Relaxed structures from a DFT study of these cases:
- an O vacancy near the interface of amorphous Al2O3 on amorphous In3GaZn2O8
- an O vacancy with added H near the interface of amorphous Al2O3 on amorphous In3GaZn2O8

They can include metastable forms and reference structures, such as a clean host or a free molecule. Learned potentials proposed many of the starting structures, and made any amorphous part.

A periodic cell (Al52Ga10HIn30O157Zn20, net moment 1 μB), relaxed in r2SCAN:
270
Lattice="11 0 0 0 11 0 0 0 26.1985" pbc="T T T"
O 7.652 9.599 0.231
O 0.331 10.064 0.189
In 8.325 3.48 0.281
Zn 3.582 0.3 0.733
In 2.556 3.701 0.663
H 5.512 7.708 0.789
O 9.315 5.071 1.03
In 3.457 7.478 1.094
O 1.316 7.721 1.143
In 9.453 9.056 1.094
Zn 7.508 0.419 1.155
O 5.907 2.99 1.165
Ga 5.722 4.861 1.173
O 3.902 5.256 1.349
In 0.133 5.988 1.418
O 9.036 2.082 1.648
Zn 10.967 2.296 1.646
O 3.253 9.676 1.751
O 3.241 1.993 1.891
Zn 1.316 9.758 1.97
O 1 3.867 2.256
O 5.976 0.038 2.398
O 9.454 7.432 2.39
O 0.815 0.724 2.63
O 6.532 5.727 2.603
O 8.863 10.498 2.565
Zn 8.467 5.686 2.671
In 5.246 1.938 2.859
O 3.935 7.249 3.127
Zn 4.119 5.214 3.433
Ga 2.301 1.524 3.47
Zn 8.834 2.706 3.494
O 0.587 6.455 3.584
O 0.226 9.367 3.626
In 4.299 9.453 3.562
Ga 10.268 10.995 3.675
O 7.146 1.935 3.944
O 9.415 4.475 3.991
O 4.774 3.55 4.095
Ga 10.207 7.669 4.111
O 3.687 0.458 4.199
O 6.148 8.891 4.232
In 7.249 10.667 4.199
In 0.639 4.378 4.3
Zn 2.312 7.111 4.3
O 10.036 1.549 4.586
In 6.438 6.874 4.594
O 2.653 5.269 4.802
O 1.786 2.557 4.899
O 8.557 7.131 5.007
O 2.956 8.734 5.18
Zn 1.173 9.449 5.386
O 8.967 10.194 5.473
In 6.306 2.923 5.59
O 6.861 5.019 5.66
O 10.872 8.044 5.887
Zn 4.336 0.524 6.05
O 6.375 0.473 6.008
In 8.977 4.973 6.064
O 5.102 6.892 6.242
In 3.098 3.938 6.256
O 0.133 4.827 6.285
In 9.15 1.087 6.466
Zn 1.187 1.575 6.536
O 4.513 2.416 6.571
O 8.114 2.977 6.74
In 8.927 8.408 6.846
O 1.172 10.643 6.849
Zn 0.408 6.538 7.09
In 3.892 8.265 7.12
Zn 5.857 5.488 7.321
O 10.617 2.015 7.501
O 9.386 6.406 7.65
O 4.291 10.312 7.598
O 2.127 2.816 7.756
O 1.802 7.755 7.864
O 7.18 8.724 7.936
In 6.438 10.747 8.017
O 4.163 4.717 8.084
Ga 0.945 9.465 8.222
O 8.372 0.549 8.366
In 4.011 2.536 8.696
In 7.775 2.777 8.848
O 10.184 9.135 8.773
O 5.948 1.705 8.908
O 6.827 4.832 8.906
In 0.375 3.019 9.111
O 4.384 8.031 9.233
Zn 8.646 5.595 9.251
O 9.44 3.847 9.715
Zn 2.295 7.495 9.815
O 1.82 9.649 9.844
In 6.576 8.144 9.881
In 3.96 10.11 9.871
O 3.26 1.081 10.007
In 4.827 5.208 10.059
In 9.256 0.068 10.178
O 6.092 10.19 10.174
Ga 10.169 8.044 10.336
O 10.847 1.34 10.381
O 1.831 3.743 10.397
O 8.515 7.194 10.407
O 0.544 6.897 10.617
Zn 1.49 0.433 10.662
O 4.636 3.249 10.718
Zn 5.958 1.649 10.924
O 7.949 1.672 10.871
O 3.213 6.311 11.068
O 6.027 6.496 11.164
O 9.872 9.507 11.517
Ga 2.999 2.746 11.557
In 9.233 2.954 11.851
In 1.431 5.309 11.852
O 3.738 9.541 12.005
Zn 7.875 6.385 12.144
O 2.096 1.292 12.319
In 4.498 7.488 12.297
O 10.832 4.023 12.442
O 7.963 4.531 12.622
O 5.305 1.237 12.686
O 6.251 8.582 12.688
O 2.896 4.073 12.848
Zn 5.525 10.354 12.785
O 10.002 1.398 13.291
Ga 9.919 8.957 13.295
O 8.704 7.556 13.507
Ga 0.822 1.444 13.59
In 2.452 9.476 13.633
O 0.622 8.38 13.738
O 3.398 7.545 14.004
O 0.919 5.658 14.052
Ga 5.885 2.054 14.199
Al 10.947 4.229 14.17
O 5.672 3.902 14.255
Al 7.517 4.215 14.297
Zn 3.84 4.5 14.356
O 7.693 2.416 14.48
In 7.137 8.524 14.579
O 1.299 10.954 14.566
O 0.912 2.876 14.738
O 6.349 10.473 14.672
O 9.393 9.918 14.818
Al 0.745 7.098 14.957
O 9.446 4.487 15.086
In 9.139 1.075 15.206
O 7.274 5.703 15.37
O 3.06 9.405 15.723
Al 3.632 7.653 15.843
O 5.234 1.584 15.927
O 4.035 5.78 15.893
O 10.204 7.261 15.873
O 5.61 7.695 15.94
Al 8.959 5.986 15.974
O 1.915 6.912 16.235
Al 6.138 0.08 16.287
O 2.989 3.538 16.276
Al 9.754 8.967 16.312
Al 1.804 10.54 16.253
Al 5.753 5.866 16.388
Al 1.21 2.652 16.495
O 8.069 8.466 16.631
O 10.373 2.067 16.7
Al 2.361 5.208 16.678
O 7.822 0.405 16.794
O 2.044 1.155 16.873
Al 4.525 2.89 16.937
O 0.274 9.741 16.932
O 0.63 4.331 17.036
O 5.714 4.201 17.228
Al 9.761 3.607 17.369
O 5.486 9.871 17.397
Al 6.517 8.292 17.485
O 8.875 5.196 17.566
O 8.02 2.917 17.82
O 3.845 7.773 17.864
O 6.593 6.428 17.973
Al 7.239 4.485 18.126
O 2.571 10.286 18.228
Al 7.904 1.261 18.332
Al 4.064 9.431 18.327
O 4.183 2.063 18.438
O 2.531 5.319 18.436
Al 2.526 1.163 18.696
Al 0.814 9.647 18.668
O 1.41 2.593 18.805
Al 2.678 6.983 18.926
Al 1.089 4.394 19.072
O 6.449 0.664 19.161
O 10.18 3.522 19.176
O 1.302 8.028 19.156
O 6.787 8.581 19.246
O 10.123 9.119 19.256
O 9.302 0.921 19.37
Al 10.865 1.882 19.538
O 0.03 5.78 19.467
O 0.751 0.223 19.573
Al 7.186 6.849 19.691
Al 5.044 1.616 19.948
O 7.462 4.787 19.889
Al 9.408 5.069 19.939
Al 10.638 7.471 19.903
O 8.899 6.846 20.028
O 4.498 9.422 20.132
Al 9.462 10.384 20.249
Al 6.352 10.057 20.263
O 3.319 0.949 20.395
O 3.393 6.817 20.531
O 1.843 4.328 20.895
O 5.903 6.458 20.889
O 5.839 2.93 20.965
O 7.946 10.235 21.05
O 0.416 1.93 21.279
Al 4.777 7.83 21.259
O 5.546 0.442 21.374
Al 6.098 4.721 21.359
Al 0.925 0.21 21.476
Al 3.765 10.561 21.453
O 9.782 4.668 21.63
Al 2.904 5.543 21.646
O 0.108 7.478 21.623
O 2.073 9.841 21.553
O 10.382 10.409 21.736
O 6.107 8.847 21.962
Al 1.355 3.124 22.088
Al 6.449 1.775 22.261
O 4.34 4.686 22.292
Al 1.673 8.17 22.386
Al 0.048 5.792 22.518
O 3.607 8.196 22.609
Al 7.521 9.58 22.625
O 8.11 2.321 22.685
O 1.823 6.324 22.801
O 7.113 4.91 22.914
O 2.749 2.451 23.02
Al 8.772 4.134 22.99
O 0.607 4.075 23.326
O 3.947 10.913 23.263
O 1 0.447 23.415
Al 10.397 9.96 23.416
O 8.914 8.874 23.463
O 7.031 0.088 23.555
Al 4.116 3.447 23.552
O 5.547 2.398 23.68
O 9.735 5.921 23.748
Al 2.636 0.879 23.879
O 0.722 8.82 23.86
Al 8.402 1.356 24.186
Al 4.12 7.915 24.242
Al 5.386 10.807 24.314
Al 6.509 5.772 24.381
O 9.785 0.292 24.523
O 4.945 6.432 24.458
Al 9.175 7.384 24.453
O 9.332 3.417 24.577
O 5.39 9.107 24.765
Al 0.062 3.832 24.962
O 7.495 7.147 24.996
Al 0.48 0.601 25.32
O 4.01 3.384 25.329
O 2.801 8.119 25.371
O 2.288 0.645 25.548
O 7.422 1.759 25.617
Al 5.625 2.428 25.603
Al 0.987 8.421 25.625
O 6.622 4.617 25.712
O 5.061 0.729 25.755
O 10.25 7.747 25.787
O 0.348 2.302 25.877
Al 6.553 8.393 25.872
O 1.041 4.922 25.96

A periodic cell (Al52Ga10HIn30O157Zn20, charge +1), relaxed in r2SCAN:
270
Lattice="11 0 0 0 11 0 0 0 26.1985" pbc="T T T"
In 8.386 3.625 0.218
O 0.361 10.066 0.21
O 7.3 9.076 0.595
Zn 3.6 0.304 0.73
In 2.6 3.695 0.656
O 9.391 5.176 1.01
In 3.769 7.551 1.034
O 1.459 7.702 1.123
In 9.396 9.031 1.081
O 5.97 3.008 1.206
Ga 5.725 4.886 1.199
H 6.804 9.625 1.247
Zn 7.709 0.905 1.367
In 0.253 6.007 1.43
O 3.907 5.15 1.459
Zn 0.027 2.387 1.636
O 9.08 2.304 1.699
O 3.28 9.744 1.827
O 3.277 2.004 1.904
Zn 1.35 9.644 1.954
O 6.186 0.084 2.3
O 1.035 3.939 2.288
O 9.473 7.489 2.442
O 8.942 10.593 2.418
O 0.855 0.794 2.588
O 6.598 5.736 2.605
Zn 8.523 5.741 2.654
In 5.256 1.921 2.854
O 3.998 7.206 3.226
Ga 10.352 0.07 3.54
Ga 2.342 1.532 3.472
Zn 4.059 5.148 3.459
Zn 8.839 2.784 3.588
O 0.595 6.495 3.622
O 0.239 9.418 3.632
In 4.243 9.389 3.64
O 7.164 1.937 3.943
O 9.441 4.534 4.014
O 4.764 3.503 4.137
Ga 10.196 7.695 4.147
O 3.76 0.471 4.188
O 6.154 8.918 4.182
In 7.261 10.678 4.216
In 0.647 4.407 4.335
Zn 2.329 7.104 4.289
In 6.39 6.872 4.545
O 10.011 1.516 4.571
O 1.787 2.542 4.905
O 2.64 5.264 4.862
O 8.52 7.138 5.025
O 2.918 8.736 5.231
Zn 1.137 9.467 5.402
O 8.9 10.169 5.509
In 6.299 2.911 5.605
O 6.835 5.015 5.65
O 10.838 8.07 5.912
O 6.372 0.489 6.013
Zn 4.341 0.523 6.062
In 8.949 5.009 6.073
In 3.106 3.913 6.276
O 0.109 4.844 6.312
O 5.143 6.943 6.264
In 9.159 1.064 6.466
Zn 1.185 1.577 6.548
O 4.514 2.402 6.605
O 8.116 2.972 6.725
In 8.878 8.404 6.858
O 1.151 10.652 6.869
Zn 0.389 6.555 7.104
In 3.885 8.261 7.148
Zn 5.857 5.5 7.317
O 10.606 2.045 7.481
O 4.294 10.309 7.598
O 9.364 6.42 7.666
O 2.125 2.807 7.77
O 1.79 7.76 7.871
O 7.167 8.735 7.986
In 6.437 10.755 8.027
O 4.163 4.727 8.082
Ga 0.932 9.467 8.235
O 8.377 0.546 8.365
In 4.011 2.534 8.716
In 7.784 2.775 8.84
O 10.173 9.141 8.783
O 5.958 1.711 8.911
O 6.825 4.827 8.897
In 0.371 3.019 9.114
O 4.38 8.041 9.249
Zn 8.634 5.593 9.267
O 9.436 3.845 9.708
Zn 2.283 7.506 9.83
O 1.818 9.643 9.849
In 6.573 8.164 9.933
In 3.959 10.106 9.886
O 3.267 1.067 10.003
In 4.822 5.204 10.061
In 9.267 0.067 10.174
O 6.088 10.211 10.185
Ga 10.159 8.044 10.342
O 10.865 1.324 10.351
O 1.837 3.743 10.392
O 8.505 7.196 10.413
O 0.529 6.893 10.604
Zn 1.504 0.434 10.667
O 4.635 3.246 10.718
Zn 5.966 1.63 10.924
O 7.959 1.663 10.861
O 3.208 6.314 11.06
O 6.02 6.488 11.159
O 9.857 9.511 11.512
Ga 3.001 2.758 11.571
In 1.428 5.311 11.847
In 9.218 2.947 11.866
O 3.738 9.536 12.01
Zn 7.879 6.382 12.151
O 2.102 1.298 12.317
In 4.494 7.477 12.306
O 10.834 4.01 12.417
O 7.948 4.527 12.6
O 5.308 1.233 12.681
O 6.257 8.576 12.662
O 2.906 4.092 12.843
Zn 5.52 10.349 12.797
O 10.005 1.383 13.275
Ga 9.921 8.966 13.296
O 8.706 7.563 13.493
Ga 0.822 1.439 13.586
In 2.456 9.478 13.645
O 0.625 8.385 13.723
O 0.906 5.668 14.016
O 3.398 7.544 14.006
Al 10.946 4.231 14.144
Ga 5.891 2.058 14.192
O 5.681 3.903 14.246
Al 7.528 4.218 14.288
Zn 3.847 4.49 14.365
O 7.704 2.412 14.452
In 7.136 8.509 14.574
O 1.305 10.959 14.572
O 0.918 2.884 14.714
O 6.35 10.456 14.665
O 9.401 9.92 14.817
Al 0.747 7.098 14.943
O 9.439 4.498 15.037
In 9.139 1.071 15.2
O 7.279 5.71 15.357
O 3.058 9.401 15.725
Al 3.635 7.648 15.849
O 5.243 1.579 15.915
O 4.045 5.778 15.894
O 10.206 7.26 15.86
O 5.615 7.694 15.936
Al 8.969 5.976 15.961
O 1.915 6.897 16.219
Al 6.142 0.072 16.279
O 3.002 3.532 16.256
Al 9.758 8.965 16.311
Al 1.806 10.54 16.265
Al 5.763 5.864 16.385
Al 1.215 2.647 16.465
O 8.073 8.467 16.625
O 10.381 2.063 16.675
Al 2.37 5.199 16.672
O 7.824 0.4 16.788
O 2.048 1.16 16.876
Al 4.537 2.884 16.932
O 0.274 9.739 16.94
O 0.643 4.311 17.035
O 5.73 4.193 17.217
Al 9.775 3.583 17.388
O 5.49 9.869 17.394
O 8.89 5.173 17.546
Al 6.524 8.292 17.482
O 8.032 2.899 17.822
O 3.847 7.773 17.854
O 6.609 6.422 17.967
Al 7.255 4.469 18.116
O 2.571 10.288 18.226
Al 7.914 1.242 18.335
Al 4.066 9.432 18.324
O 4.199 2.059 18.435
O 2.549 5.308 18.424
Al 2.543 1.163 18.7
Al 0.817 9.643 18.678
O 1.421 2.579 18.836
Al 2.691 6.971 18.92
Al 1.122 4.379 19.076
O 6.461 0.651 19.172
O 10.187 3.503 19.186
O 1.319 8.021 19.155
O 6.801 8.576 19.244
O 10.133 9.109 19.272
O 9.31 0.906 19.378
O 0.057 5.761 19.468
O 0.752 0.206 19.603
Al 10.877 1.866 19.561
Al 7.209 6.847 19.677
Al 5.055 1.601 19.949
O 7.482 4.764 19.881
Al 9.432 5.056 19.936
Al 10.658 7.457 19.897
O 8.92 6.826 20.01
O 4.506 9.418 20.125
Al 6.365 10.045 20.273
Al 9.467 10.372 20.267
O 3.343 0.934 20.392
O 3.433 6.785 20.506
O 1.9 4.317 20.892
O 5.935 6.447 20.881
O 5.841 2.92 20.974
O 7.953 10.226 21.076
Al 4.798 7.819 21.223
O 0.427 1.923 21.303
Al 6.133 4.708 21.326
O 5.559 0.431 21.389
Al 0.917 0.2 21.505
Al 3.78 10.55 21.468
O 9.811 4.668 21.631
O 0.124 7.467 21.613
O 2.079 9.851 21.588
Al 2.938 5.546 21.655
O 10.373 10.407 21.767
O 6.112 8.837 21.95
Al 1.401 3.112 22.076
Al 6.466 1.758 22.262
O 4.381 4.719 22.355
Al 1.664 8.172 22.398
Al 0.083 5.793 22.519
O 3.62 8.187 22.556
O 8.141 2.293 22.681
Al 7.505 9.572 22.652
O 1.851 6.33 22.796
Al 8.797 4.069 22.941
O 7.156 4.877 22.874
O 2.785 2.424 23.011
O 0.661 4.069 23.309
O 3.967 10.904 23.291
Al 10.372 9.946 23.443
O 0.998 0.441 23.457
Al 4.146 3.416 23.547
O 8.884 8.87 23.516
O 7.052 0.099 23.587
O 5.593 2.393 23.692
O 9.831 5.937 23.78
Al 2.645 0.866 23.892
O 0.67 8.794 23.856
Al 8.414 1.342 24.201
Al 4.103 8.032 24.201
Al 6.558 5.721 24.323
Al 5.41 10.844 24.359
O 9.367 3.441 24.545
O 5.12 6.647 24.545
Al 9.209 7.368 24.478
O 9.776 0.266 24.574
O 5.428 9.144 24.754
Al 0.104 3.846 24.936
O 7.558 7.032 25.025
Al 0.495 0.601 25.344
O 4.048 3.418 25.322
O 2.78 8.247 25.278
O 2.304 0.706 25.573
Al 5.676 2.487 25.624
Al 1.027 8.441 25.625
O 7.5 1.806 25.663
O 6.575 4.555 25.662
O 5.088 0.788 25.782
O 10.251 7.789 25.83
Al 6.229 7.967 25.82
O 0.318 2.309 25.879
O 1.09 4.899 25.957

A periodic cell (Al52Ga10HIn30O157Zn20, charge +1), relaxed in r2SCAN:
270
Lattice="11 0 0 0 11 0 0 0 26.1985" pbc="T T T"
O 7.566 9.471 0.227
O 0.378 10.135 0.198
In 8.404 3.439 0.287
In 2.558 3.746 0.604
Zn 3.555 0.353 0.754
H 5.516 7.594 0.779
Zn 6.958 0.206 0.877
O 9.325 5.136 0.96
In 3.481 7.483 1.101
In 9.41 9.139 1.123
O 5.909 2.96 1.192
Ga 5.75 4.832 1.185
O 1.349 7.772 1.176
O 3.935 5.253 1.345
In 0.141 6.055 1.419
Zn 0.064 2.455 1.597
O 9.194 2.217 1.721
O 3.268 9.703 1.744
O 3.248 2.049 1.892
Zn 1.333 9.768 1.97
O 1.072 3.998 2.262
O 9.438 7.484 2.409
O 5.853 0.015 2.458
O 0.844 0.813 2.574
O 6.562 5.718 2.596
Zn 8.499 5.706 2.635
O 8.825 10.544 2.574
In 5.229 1.969 2.9
O 3.95 7.262 3.134
Zn 4.081 5.222 3.42
Ga 10.303 0.122 3.515
Ga 2.302 1.588 3.467
Zn 8.826 2.737 3.527
O 0.58 6.53 3.602
O 0.212 9.46 3.618
In 4.316 9.498 3.554
O 7.132 1.943 3.94
O 9.425 4.515 3.992
O 4.751 3.581 4.131
Ga 10.182 7.732 4.121
O 3.649 0.497 4.212
O 6.158 8.902 4.224
In 7.275 10.68 4.198
In 0.639 4.452 4.302
Zn 2.313 7.162 4.292
O 10.017 1.532 4.605
In 6.437 6.883 4.58
O 2.648 5.32 4.822
O 1.76 2.609 4.891
O 8.543 7.144 5.023
O 2.952 8.784 5.17
Zn 1.157 9.504 5.366
In 6.307 2.914 5.611
O 8.863 10.174 5.585
O 6.852 5.022 5.655
O 10.854 8.1 5.886
O 6.33 0.492 5.99
Zn 4.304 0.54 6.055
In 8.967 5.001 6.059
In 3.103 3.957 6.243
O 5.104 6.914 6.233
O 0.121 4.864 6.288
In 9.163 1.065 6.484
Zn 1.17 1.614 6.525
O 4.5 2.431 6.576
O 8.118 2.975 6.733
O 1.166 10.68 6.846
In 8.892 8.42 6.868
Zn 0.393 6.582 7.07
In 3.889 8.283 7.107
Zn 5.851 5.503 7.311
O 10.606 2.041 7.503
O 4.277 10.324 7.593
O 2.118 2.846 7.742
O 9.373 6.428 7.653
O 1.798 7.783 7.842
O 7.148 8.73 7.97
In 6.427 10.759 7.999
O 4.158 4.74 8.076
Ga 0.935 9.489 8.206
O 8.358 0.556 8.378
In 3.995 2.554 8.694
In 7.771 2.784 8.843
O 10.178 9.15 8.766
O 5.941 1.721 8.891
O 6.821 4.84 8.893
In 0.37 3.032 9.116
O 4.366 8.051 9.223
Zn 8.634 5.606 9.252
O 9.429 3.857 9.704
Zn 2.292 7.513 9.799
O 1.808 9.662 9.83
In 6.56 8.174 9.914
In 3.945 10.12 9.867
O 3.252 1.088 9.994
In 4.822 5.21 10.054
In 9.255 0.081 10.179
O 6.072 10.222 10.172
Ga 10.163 8.056 10.326
O 10.848 1.345 10.369
O 1.84 3.752 10.382
O 8.505 7.211 10.399
O 0.537 6.907 10.589
Zn 1.489 0.442 10.662
O 4.631 3.253 10.709
Zn 5.949 1.631 10.908
O 7.943 1.675 10.863
O 3.207 6.321 11.049
O 6.016 6.504 11.147
O 9.858 9.519 11.505
Ga 2.997 2.757 11.559
In 1.429 5.32 11.834
In 9.216 2.957 11.852
O 3.723 9.542 12
Zn 7.875 6.389 12.134
O 2.092 1.303 12.314
In 4.485 7.488 12.293
O 10.838 4.011 12.402
O 7.935 4.532 12.583
O 5.298 1.239 12.675
O 6.243 8.585 12.661
O 2.896 4.09 12.838
Zn 5.508 10.356 12.79
O 9.995 1.397 13.281
Ga 9.912 8.971 13.289
O 8.694 7.571 13.484
Ga 0.815 1.444 13.586
In 2.447 9.476 13.638
O 0.614 8.385 13.723
O 0.904 5.667 14.011
O 3.396 7.54 14.002
Al 10.941 4.231 14.129
Ga 5.876 2.066 14.186
O 5.669 3.911 14.241
Al 7.521 4.223 14.273
Zn 3.839 4.511 14.35
O 7.687 2.419 14.455
In 7.122 8.506 14.571
O 1.296 10.958 14.567
O 0.9 2.885 14.726
O 6.334 10.452 14.664
O 9.394 9.925 14.813
Al 0.736 7.095 14.939
O 9.425 4.508 14.997
In 9.124 1.08 15.2
O 7.267 5.711 15.351
O 3.043 9.395 15.723
Al 3.625 7.643 15.846
O 5.226 1.579 15.909
O 4.034 5.772 15.898
Al 8.962 5.963 15.947
O 10.193 7.254 15.853
O 5.605 7.688 15.942
O 1.904 6.891 16.218
Al 6.125 0.07 16.275
O 2.98 3.528 16.274
Al 9.747 8.96 16.301
Al 1.79 10.532 16.258
Al 5.756 5.856 16.385
Al 1.196 2.646 16.479
O 8.062 8.474 16.623
O 10.362 2.065 16.694
Al 2.358 5.196 16.681
O 7.805 0.405 16.788
O 2.025 1.149 16.879
Al 4.522 2.881 16.93
O 0.263 9.726 16.942
O 0.621 4.309 17.065
O 5.721 4.186 17.22
Al 9.761 3.576 17.428
O 5.48 9.866 17.398
O 8.875 5.16 17.53
Al 6.518 8.287 17.482
O 8.02 2.89 17.854
O 3.837 7.767 17.857
O 6.604 6.413 17.972
Al 7.247 4.467 18.121
O 2.563 10.275 18.232
Al 7.901 1.229 18.343
Al 4.061 9.423 18.332
O 4.186 2.043 18.43
O 2.531 5.31 18.436
Al 2.526 1.149 18.695
Al 0.808 9.624 18.677
O 1.403 2.568 18.836
Al 2.688 6.97 18.929
Al 1.104 4.373 19.085
O 6.453 0.63 19.186
O 10.166 3.498 19.23
O 1.306 8.004 19.169
O 6.795 8.564 19.246
O 10.128 9.091 19.286
O 9.301 0.893 19.383
O 0.034 5.745 19.52
O 0.742 0.192 19.602
Al 10.865 1.854 19.564
Al 7.197 6.836 19.686
Al 5.042 1.58 19.937
O 7.474 4.755 19.893
Al 10.649 7.447 19.93
Al 9.412 5.05 20.003
O 8.904 6.822 20.047
O 4.504 9.396 20.139
Al 6.363 10.024 20.281
Al 9.472 10.362 20.273
O 3.333 0.915 20.39
O 3.425 6.792 20.52
O 1.883 4.299 20.883
O 5.923 6.431 20.889
O 5.842 2.89 20.962
O 7.955 10.209 21.077
O 0.414 1.91 21.305
Al 6.105 4.691 21.334
Al 4.795 7.804 21.253
O 5.54 0.397 21.396
Al 0.919 0.187 21.494
Al 3.77 10.53 21.466
Al 2.937 5.518 21.631
O 2.078 9.83 21.582
O 9.74 4.691 21.723
O 0.125 7.45 21.65
O 10.381 10.388 21.772
O 6.13 8.803 21.964
Al 1.393 3.098 22.076
Al 6.421 1.727 22.246
O 4.37 4.661 22.292
Al 1.689 8.152 22.405
Al 0.116 5.775 22.56
O 3.632 8.188 22.605
Al 7.553 9.506 22.638
O 8.107 2.179 22.678
O 1.891 6.318 22.791
Al 8.707 3.909 22.917
O 7.128 4.813 22.892
O 2.789 2.408 22.981
O 0.682 4.072 23.299
O 3.947 10.888 23.3
O 0.995 0.431 23.448
Al 4.136 3.407 23.533
O 8.951 8.825 23.495
Al 10.427 9.944 23.457
O 7.035 10.989 23.609
O 5.567 2.348 23.69
Al 2.633 0.872 23.877
O 0.748 8.801 23.886
O 10.081 5.945 23.987
Al 8.353 1.216 24.204
Al 4.119 7.86 24.235
Al 5.379 10.747 24.335
Al 6.554 5.675 24.364
O 9.305 3.472 24.539
O 5.024 6.422 24.476
Al 9.27 7.358 24.519
O 9.789 0.267 24.561
O 5.38 9.05 24.777
Al 0.003 4.066 24.905
O 7.568 7.031 24.97
Al 0.482 0.696 25.336
O 4.031 3.364 25.311
O 2.816 8.088 25.377
O 2.31 0.757 25.561
O 7.447 1.718 25.647
Al 5.664 2.467 25.607
O 6.615 4.498 25.691
Al 1.008 8.464 25.658
O 5.16 0.683 25.823
O 0.349 2.438 25.818
Al 6.534 8.223 25.811
O 10.252 7.848 25.879
O 1.082 5.023 25.96
